Relaxed crystal structures

Be2MnF6 (C2), relaxed in r2SCAN+U:
{"group": "C2", "cell": {"a": 9.51, "b": 4.442, "c": 5.432, "beta": 82.46}, "sites": [["Mn", "2a", 0, 0.471, 0], ["Be", "4c", 0.2687, 0.4042, 0.3452], ["F", "4c", 0.1564, 0.3233, 0.1779], ["F", "4c", 0.0837, 0.8064, 0.7691], ["F", "4c", 0.2727, 0.7512, 0.3936]]}
